Relaxed point defects in NdScTe3 (Cmcm)

Each is one defect in a periodic cell, named by the atoms that it adds and removes. Nearby atoms may have rearranged, and its site needn't be the most stable one. Unless it was free, the lattice is the bulk crystal's, which may come from another functional.

One interstitial H atom (HNd4Sc4Te12), relaxed in r2SCAN with the lattice free:
21
Lattice="-2.1387 -6.9247 -0.0896 -10.6861 -6.9269 -0.0959 -0.0115 -13.9824 -10.6299" pbc="T T T"
Sc -10.689 -21.004 -10.704
Te -8.536 -22.899 -10.131
Te -2.166 -15.922 -9.997
Te -6.41 -19.832 -8.168
Te -10.694 -19.841 -8.069
Nd -8.556 -17.499 -8.04
Nd -4.277 -17.49 -8.041
Te -10.698 -15.981 -6.025
Te -6.41 -15.979 -6.034
Sc -8.55 -14.03 -5.371
Sc -4.286 -13.999 -5.441
Te -6.419 -12.075 -4.776
Te -2.14 -12.074 -4.776
Nd -4.26 -10.519 -2.803
Te -6.427 -8.331 -2.73
Te -2.145 -8.164 -2.704
Nd -8.579 -10.615 -2.645
H -8.579 -12.684 -2.04
Te -10.839 -11.84 -0.62
Te -4.132 -4.934 -0.55
Sc -6.425 -6.762 -0.359
